Relaxed surfaces of Co5Si2Mo6 (C2/m)

Miller indices refer to the conventional cell with roughly a = 8.0 Å, b = 4.8 Å, c = 8.9 Å, beta = 106.8°. A slab's termination, or an adsorbate's site, needn't be the most stable one. Unless it was free, the lattice is the bulk crystal's, which may come from another functional.

A (001) slab with Co4Mo4Si2 beyond the crystal's formula (Co9Mo10Si4), relaxed in PBEsol:
23
Lattice="4.6318 0 0 -2.1764 4.0886 0 0 0 27.8838" pbc="T T F"
Si 3.526 0.664 7.31
Co 1.21 0.669 7.505
Co 2.434 2.706 7.505
Mo 0.112 2.714 8.366
Mo 2.414 1.332 9.72
Mo -2.164 4.081 9.702
Mo 0.131 2.703 10.852
Co 1.209 0.661 11.992
Co 2.44 2.711 11.992
Si 3.547 0.651 12.069
Mo 0.144 2.695 13.515
Co 2.441 1.315 13.942
Mo -2.069 4.024 14.369
Si 1.336 1.979 15.815
Co -0.958 1.97 15.891
Co 0.266 4.009 15.891
Mo -2.056 4.016 17.032
Mo 2.469 1.299 18.164
Mo 0.238 2.638 18.181
Mo -2.038 4.005 19.518
Co -0.959 1.962 20.378
Co 0.273 4.013 20.378
Si 1.357 1.967 20.574

A (001) slab with Co5Mo2 beyond the crystal's formula (Co20Mo20Si6), relaxed in PBEsol:
46
Lattice="4.7692 0 0 0 7.9415 0 0 0 27.8838" pbc="T T F"
Si 2.385 5.26 7.325
Co 1.182 3.292 7.542
Co 3.587 3.292 7.542
Co 1.185 7.228 7.537
Co 3.584 7.228 7.537
Co 0 1.29 7.595
Mo 0 5.262 8.322
Mo 2.385 1.292 8.356
Mo 0 2.613 9.713
Mo 2.385 3.961 9.726
Mo 2.385 6.553 9.744
Mo 0 7.898 9.687
Mo 2.385 1.279 10.844
Mo 0 5.247 10.834
Co 1.197 3.274 12
Co 3.572 3.274 12
Co 1.191 7.245 11.999
Co 3.578 7.245 11.999
Si 0 1.263 12.053
Si 2.385 5.234 12.08
Mo 2.385 1.266 13.495
Mo 0 5.233 13.505
Co 0 2.555 13.942
Co 2.385 6.526 13.942
Mo 2.385 3.844 14.389
Mo 0 7.819 14.379
Si 0 3.847 15.831
Si 2.385 7.818 15.804
Co 1.197 1.836 15.884
Co 3.572 1.836 15.884
Co 1.191 5.807 15.885
Co 3.578 5.807 15.885
Mo 2.385 3.831 17.04
Mo 0 7.805 17.05
Mo 2.385 6.499 18.139
Mo 2.385 1.149 18.158
Mo 0 2.497 18.17
Mo 0 5.154 18.197
Mo 2.385 3.819 19.528
Mo 0 7.789 19.562
Co 1.182 1.818 20.342
Co 3.587 1.818 20.342
Co 0 3.82 20.289
Co 1.185 5.824 20.347
Co 3.584 5.824 20.347
Si 2.385 7.792 20.559

A (001) slab with CoMo2Si4 beyond the crystal's formula (Co16Mo20Si10), relaxed in PBEsol:
46
Lattice="4.6318 0 0 -0.2789 8.1772 0 0 0 27.8838" pbc="T T F"
Si 1.169 0.721 7.311
Si 3.206 4.689 7.317
Si 4.36 6.793 7.378
Co 3.468 0.636 7.488
Co 2.194 2.703 7.516
Co 0.903 4.778 7.481
Mo 4.514 2.705 8.355
Mo 2.043 6.792 8.357
Mo 2.246 1.313 9.725
Mo 2.123 4.096 9.707
Mo 4.366 5.414 9.741
Mo -0.27 8.168 9.714
Mo 4.498 2.7 10.833
Mo 2.045 6.788 10.842
Co 3.426 0.656 11.992
Co 2.19 2.707 11.983
Co 0.964 4.746 11.999
Co 4.367 6.796 11.994
Si 1.086 0.65 12.068
Si 3.258 4.735 12.073
Mo 4.491 2.692 13.515
Mo 2.029 6.785 13.515
Co 2.195 1.32 13.935
Co 4.362 5.399 13.948
Mo 2.066 4.027 14.369
Mo 4.25 8.112 14.368
Si 3.299 1.984 15.81
Si 0.84 6.069 15.815
Co 0.962 1.973 15.885
Co 4.367 4.013 15.901
Co 3.131 6.063 15.892
Co 1.911 8.101 15.89
Mo 4.233 8.108 17.042
Mo 2.059 4.02 17.051
Mo 2.191 1.306 18.143
Mo 4.435 2.623 18.177
Mo 4.311 5.406 18.158
Mo 1.917 6.729 18.17
Mo 2.043 4.014 19.529
Mo 4.236 8.104 19.527
Co 1.022 1.942 20.402
Co 4.364 4.016 20.368
Co 3.089 6.084 20.396
Si 1.918 8.103 20.506
Si 3.351 2.031 20.567
Si 0.756 5.999 20.573

A (001) slab with CoMo4Si2 beyond the crystal's formula (Co16Mo22Si8), relaxed in PBEsol:
46
Lattice="4.7692 0 0 0 7.9415 0 0 0 27.8838" pbc="T T F"
Mo 3.577 3.271 7.11
Si 0.122 1.195 7.309
Si 2.268 5.351 7.305
Co 1.192 3.273 7.459
Co 3.579 7.242 7.509
Co 1.2 7.245 7.587
Mo 4.68 5.24 8.349
Mo 2.482 1.307 8.354
Mo 0.016 2.59 9.703
Mo 2.379 3.95 9.681
Mo 2.384 6.544 9.748
Mo 0.004 7.932 9.728
Mo 2.387 1.267 10.851
Mo 0.002 5.264 10.852
Co 1.197 3.274 11.987
Co 3.579 3.271 11.968
Co 1.19 7.247 12.003
Co 3.579 7.247 12.006
Si 0.003 1.271 12.067
Si 2.385 5.228 12.069
Mo 2.384 1.271 13.518
Mo 0 5.228 13.514
Co 0 2.555 13.942
Co 2.385 6.526 13.942
Mo 2.385 3.839 14.366
Mo 0 7.824 14.369
Si 4.766 3.839 15.817
Si 2.384 7.823 15.815
Co 1.191 1.84 15.916
Co 3.572 1.836 15.896
Co 1.19 5.805 15.878
Co 3.579 5.805 15.881
Mo 2.382 3.843 17.033
Mo 4.768 7.788 17.032
Mo 2.385 6.508 18.136
Mo 2.391 1.16 18.203
Mo 4.754 2.52 18.181
Mo 4.766 5.119 18.156
Mo 2.287 3.803 19.53
Mo 0.09 7.812 19.535
Co 3.569 5.807 20.296
Co 3.577 1.838 20.425
Co 1.19 5.81 20.375
Si 4.647 3.915 20.574
Si 2.501 7.701 20.579
Mo 1.192 1.839 20.773

A (001) slab with Co2Mo4Si4 beyond the crystal's formula (Co7Mo10Si6), relaxed in PBEsol:
23
Lattice="4.6318 0 0 -2.1764 4.0886 0 0 0 27.8838" pbc="T T F"
Si 1.22 0.66 7.384
Si 3.534 0.66 7.369
Co 2.447 2.703 7.446
Mo 0.132 2.704 8.374
Mo 2.425 1.341 9.739
Mo -2.161 4.067 9.715
Mo 0.136 2.704 10.841
Co 1.214 0.664 11.984
Co 2.444 2.715 11.996
Si 3.55 0.653 12.07
Mo 0.147 2.696 13.515
Co 2.441 1.315 13.942
Mo -2.073 4.023 14.369
Si 1.332 1.978 15.814
Co -0.963 1.967 15.9
Co 0.262 4.005 15.888
Mo -2.061 4.016 17.043
Mo 2.458 1.29 18.145
Mo 0.236 2.652 18.168
Mo -2.057 4.016 19.51
Co 0.259 4.016 20.438
Si -0.969 1.971 20.5
Si 1.348 1.97 20.515

A (001) slab with Co6Mo4Si8 beyond the crystal's formula (Co16Mo16Si12), relaxed in PBEsol:
44
Lattice="4.7692 0 0 0 7.9415 0 0 0 27.0213" pbc="T T F"
Si 0.213 1.254 7.392
Co 1.241 3.243 7.351
Si 3.59 3.251 7.399
Si 2.172 5.225 7.392
Co 1.144 7.214 7.351
Si 3.564 7.222 7.399
Mo 2.426 1.265 8.766
Mo 4.728 5.236 8.766
Co 0.002 2.538 9.266
Co 2.383 6.508 9.266
Mo 2.363 3.866 9.694
Mo 0.022 7.836 9.694
Si 4.761 3.853 11.117
Si 2.393 7.824 11.117
Co 1.209 1.832 11.208
Co 3.579 1.837 11.202
Co 1.176 5.802 11.208
Co 3.574 5.808 11.202
Mo 2.383 3.829 12.297
Mo 0.001 7.799 12.297
Mo 2.38 1.152 13.531
Mo 4.765 2.543 13.49
Mo 0.005 5.122 13.531
Mo 2.389 6.514 13.49
Mo 2.386 3.837 14.724
Mo 4.768 7.807 14.724
Co 1.195 1.857 15.819
Co 3.593 1.863 15.813
Co 1.19 5.828 15.819
Co 3.561 5.834 15.813
Si 0.008 3.812 15.904
Si 2.376 7.783 15.904
Mo 2.406 3.8 17.327
Mo 4.748 7.771 17.327
Co 2.386 1.157 17.755
Co 4.768 5.128 17.755
Mo 0.042 2.429 18.255
Mo 2.343 6.4 18.255
Si 1.205 0.444 19.623
Si 2.597 2.441 19.629
Si 1.179 4.414 19.623
Si 4.557 6.411 19.629
Co 3.626 0.451 19.67
Co 3.528 4.422 19.67

A (001) slab with Co5Mo2Si4 beyond the crystal's formula (Co10Mo8Si6), relaxed in PBEsol:
24
Lattice="4.6318 0 0 -2.1764 4.0886 0 0 0 29.21" pbc="T T F"
Si 0.113 2.714 7.505
Co 1.212 0.663 8.349
Co 2.44 2.708 8.349
Si 3.55 0.65 8.45
Mo 0.142 2.696 10.008
Co 2.428 1.324 10.308
Mo -2.075 4.028 10.734
Si 1.348 1.972 12.235
Co -0.958 1.967 12.284
Co 0.269 4.01 12.284
Mo -2.054 4.015 13.394
Mo 2.458 1.306 14.602
Mo 0.235 2.641 14.608
Mo -2.062 4.02 15.816
Co -0.981 1.98 16.926
Co 0.247 4.025 16.926
Si 1.344 1.975 16.975
Mo -2.041 4.007 18.476
Co 0.264 2.623 18.902
Mo 2.55 1.25 19.202
Si -0.858 3.297 20.76
Co 0.253 1.239 20.861
Co 1.48 3.284 20.861
Si 2.579 1.233 21.705
